Relaxed crystal structures

Ca2I2O7 (C2/m), relaxed in r2SCAN:
{"group": "C2/m", "cell": {"a": 7.647, "b": 8.614, "c": 5.825, "beta": 92.81}, "sites": [["Ca", "4g", 0, 0.2925, 0], ["I", "4i", 0.2568, 0, 0.6098], ["O", "2c", 0, 0, 0.5], ["O", "4i", 0.4895, 0, 0.7493], ["O", "8j", 0.212, 0.1668, 0.795]]}

CaHfO3 (Imma), relaxed in r2SCAN:
{"group": "Imma", "cell": {"a": 5.72, "b": 7.972, "c": 5.644}, "sites": [["Ca", "4e", 0, 0.25, 0.5238], ["Hf", "4a", 0, 0, 0], ["O", "4e", 0, 0.25, 0.113], ["O", "8g", 0.25, -0.0628, 0.25]]}

Lu3O4I (P4/mmm), relaxed in r2SCAN:
{"group": "P4/mmm", "cell": {"a": 3.865, "c": 9.116}, "sites": [["Lu", "1a", 0, 0, 0], ["Lu", "2h", 0.5, 0.5, 0.243], ["O", "4i", 0, 0.5, 0.1475], ["I", "1b", 0, 0, 0.5]]}

Lu3O4I (R-3m), relaxed in r2SCAN:
{"group": "R-3m", "cell": {"a": 3.725, "c": 32.773}, "sites": [["Lu", "3a", 0, 0, 0], ["Lu", "6c", 0, 0, 0.2445], ["O", "6c", 0, 0, 0.3072], ["O", "6c", 0, 0, 0.0821], ["I", "3b", 0, 0, 0.5]]}

Lu4O5I2 (P-4m2), relaxed in r2SCAN:
{"group": "P-4m2", "cell": {"a": 3.789, "c": 14.802}, "sites": [["Lu", "2g", 0, 0.5, 0.0999], ["Lu", "2g", 0, 0.5, 0.7509], ["O", "1a", 0, 0, 0], ["O", "2e", 0, 0, 0.1831], ["O", "2f", 0.5, 0.5, 0.1656], ["I", "2g", 0, 0.5, 0.3779]]}

CaLu2O4 (R-3m), relaxed in r2SCAN:
{"group": "R-3m", "cell": {"a": 3.523, "c": 25.582}, "sites": [["Ca", "3a", 0, 0, 0], ["Lu", "6c", 0, 0, 0.224], ["O", "6c", 0, 0, 0.1336], ["O", "6c", 0, 0, 0.3853]]}

Lu4O5I2 (R-3m), relaxed in r2SCAN:
{"group": "R-3m", "cell": {"a": 3.721, "c": 49.405}, "sites": [["Lu", "6c", 0, 0, 0.2497], ["Lu", "6c", 0, 0, 0.3609], ["O", "3a", 0, 0, 0], ["O", "6c", 0, 0, 0.2949], ["O", "6c", 0, 0, 0.4059], ["I", "6c", 0, 0, 0.1277]]}

CaLu2O4 (R3m), relaxed in r2SCAN:
{"group": "R3m", "cell": {"a": 3.577, "c": 25.917}, "sites": [["Lu", "3a", 0, 0, 0], ["Lu", "3a", 0, 0, 0.224], ["Ca", "3a", 0, 0, 0.7771], ["O", "3a", 0, 0, 0.3787], ["O", "3a", 0, 0, 0.1438], ["O", "3a", 0, 0, 0.8927], ["O", "3a", 0, 0, 0.6319]]}
